Relaxed structures: I41/amd Sn(101) on Pm-3m SmRh(110)

5 cells of Sn(101) on 6 of SmRh(110), with [10-1] along [001]; the film is strained by +4.3% and +0.8% in the plane and −2.3% along its normal. The learned potential PET-MAD placed the film on the substrate, for up to three pairs of terminations. DFT then relaxed up to 6 Å on each side of the interface, with the rest of the substrate held and the rest of the film rigid, and the same atoms of each slab alone.

The interface (Rh30Sm30Sn50), relaxed in r2SCAN+rVV10:
110
Lattice="-6.9363 0 0 -3.4682 -14.7142 0 0 0 36" pbc="T T F"
Sm -6.934 -9.809 6.575
Sm -3.466 -9.809 6.575
Sm -6.934 -4.905 6.575
Sm -3.466 -4.905 6.575
Sm -6.934 0 6.575
Sm -3.466 0 6.575
Rh -8.667 -12.269 6.812
Rh -5.199 -12.269 6.812
Rh -8.667 -7.364 6.812
Rh -5.199 -7.364 6.812
Rh -5.199 -2.46 6.812
Rh -1.731 -2.46 6.812
Rh -8.67 -9.812 8.89
Rh -5.202 -9.812 8.89
Rh -5.202 -4.907 8.89
Rh -1.734 -4.907 8.89
Rh -5.202 -0.002 8.89
Rh -1.734 -0.002 8.89
Sm -6.932 -12.263 8.975
Sm -3.464 -12.263 8.975
Sm -6.932 -7.358 8.975
Sm -3.464 -7.358 8.975
Sm -6.932 -2.454 8.975
Sm -3.464 -2.454 8.975
Rh -8.67 -12.262 11.32
Rh -5.202 -12.262 11.32
Sm -6.936 -9.81 11.32
Sm -3.468 -9.81 11.32
Rh -5.202 -7.357 11.32
Rh -1.734 -7.357 11.32
Sm -6.936 -4.905 11.32
Sm -3.468 -4.905 11.32
Rh -5.202 -2.452 11.32
Rh -1.734 -2.452 11.32
Sm -3.468 0 11.32
Sm 0 0 11.32
Sm -3.472 -7.364 13.636
Sm -3.476 -12.22 13.744
Sm -6.93 -7.358 13.654
Sm -6.92 -12.271 13.792
Rh -8.654 -9.797 13.776
Rh -5.216 -9.797 13.801
Rh -5.22 -4.911 13.81
Rh -1.722 -4.913 13.794
Sm -3.476 -2.501 13.789
Sm -6.934 -2.447 13.836
Rh -5.198 -0.018 13.83
Rh -1.733 -0.011 13.828
Rh -8.638 -7.386 15.84
Rh -5.227 -7.394 15.871
Rh -8.675 -12.032 15.988
Rh -5.178 -12.017 16.138
Rh -1.75 -2.668 16.131
Sm -3.458 -14.559 16.21
Sm -3.459 -5.11 16.242
Rh -5.184 -2.65 16.232
Sm -3.46 -0.104 16.22
Sm -6.949 -9.734 16.336
Sm -3.448 -9.654 16.262
Sm -6.948 -5.002 16.319
Sn -8.408 -12.964 18.476
Sn -8.435 -7.289 18.476
Sn -5.415 -7.276 18.531
Sn -5.439 -13.176 18.625
Sn -1.47 -1.515 18.557
Sn -5.436 -1.325 18.691
Sn -5.023 -4.162 18.832
Sn -5.038 -10.338 18.944
Sn -2.037 -4.316 19.064
Sn -8.982 -10.193 19.21
Sn -3.454 -7.255 20.913
Sn -3.377 -13.192 20.959
Sn -3.398 -1.342 20.994
Sn -6.879 -4.316 21.178
Sn -6.861 -10.232 21.268
Sn -3.7 -10.227 21.836
Sn -3.713 -4.292 21.811
Sn -7.273 -13.18 21.873
Sn -7.268 -7.262 21.862
Sn -7.25 -1.369 21.851
Sn -4.964 -13.137 23.854
Sn -8.432 -10.194 23.854
Sn -4.964 -7.251 23.854
Sn -1.496 -4.308 23.854
Sn -4.964 -1.365 23.854
Sn -8.872 -13.137 24.539
Sn -5.404 -10.194 24.539
Sn -1.936 -7.252 24.539
Sn -5.404 -4.309 24.539
Sn -1.936 -1.366 24.539
Sn -6.65 -13.137 26.694
Sn -3.182 -10.194 26.694
Sn -6.65 -7.252 26.694
Sn -3.182 -4.309 26.694
Sn -6.65 -1.366 26.694
Sn -3.58 -13.137 27.211
Sn -7.048 -10.194 27.211
Sn -3.58 -7.251 27.211
Sn -7.048 -4.309 27.211
Sn -3.58 -1.366 27.211
Sn -8.259 -13.139 29.321
Sn -4.791 -10.197 29.321
Sn -8.259 -7.254 29.321
Sn -4.791 -4.311 29.321
Sn -1.323 -1.368 29.321
Sn -5.334 -13.138 29.724
Sn -8.802 -10.195 29.724
Sn -5.334 -7.252 29.724
Sn -1.866 -4.309 29.724
Sn -5.334 -1.367 29.724

The strained slab of I41/amd Sn(101) alone (Sn50), relaxed in r2SCAN+rVV10:
50
Lattice="-6.9363 0 0 -3.4682 -14.7142 0 0 0 25.6" pbc="T T F"
Sn -8.55 -13.168 7.323
Sn -5.083 -10.226 7.324
Sn -8.55 -7.283 7.324
Sn -5.082 -4.339 7.324
Sn -1.614 -1.398 7.323
Sn -5.625 -13.159 7.687
Sn -9.094 -10.216 7.687
Sn -5.625 -7.273 7.687
Sn -2.157 -4.331 7.687
Sn -5.625 -1.387 7.687
Sn -3.417 -13.171 9.756
Sn -6.886 -10.228 9.757
Sn -3.417 -7.286 9.757
Sn -6.885 -4.342 9.757
Sn -3.417 -1.4 9.756
Sn -7.25 -13.172 10.355
Sn -3.782 -10.229 10.356
Sn -7.249 -7.286 10.356
Sn -3.781 -4.344 10.356
Sn -7.249 -1.4 10.355
Sn -4.994 -13.18 12.45
Sn -8.462 -10.237 12.45
Sn -4.994 -7.294 12.45
Sn -1.526 -4.352 12.45
Sn -4.994 -1.409 12.45
Sn -8.902 -13.181 13.135
Sn -5.434 -10.238 13.135
Sn -1.966 -7.295 13.135
Sn -5.434 -4.352 13.135
Sn -1.966 -1.409 13.135
Sn -6.68 -13.181 15.29
Sn -3.212 -10.238 15.29
Sn -6.68 -7.295 15.29
Sn -3.212 -4.352 15.29
Sn -6.68 -1.409 15.29
Sn -3.61 -13.18 15.807
Sn -7.078 -10.238 15.807
Sn -3.61 -7.295 15.807
Sn -7.078 -4.352 15.807
Sn -3.61 -1.409 15.807
Sn -8.289 -13.183 17.917
Sn -4.821 -10.24 17.917
Sn -8.289 -7.297 17.917
Sn -4.821 -4.354 17.917
Sn -1.353 -1.411 17.917
Sn -5.364 -13.181 18.32
Sn -8.832 -10.239 18.32
Sn -5.364 -7.296 18.32
Sn -1.896 -4.353 18.32
Sn -5.364 -1.41 18.32
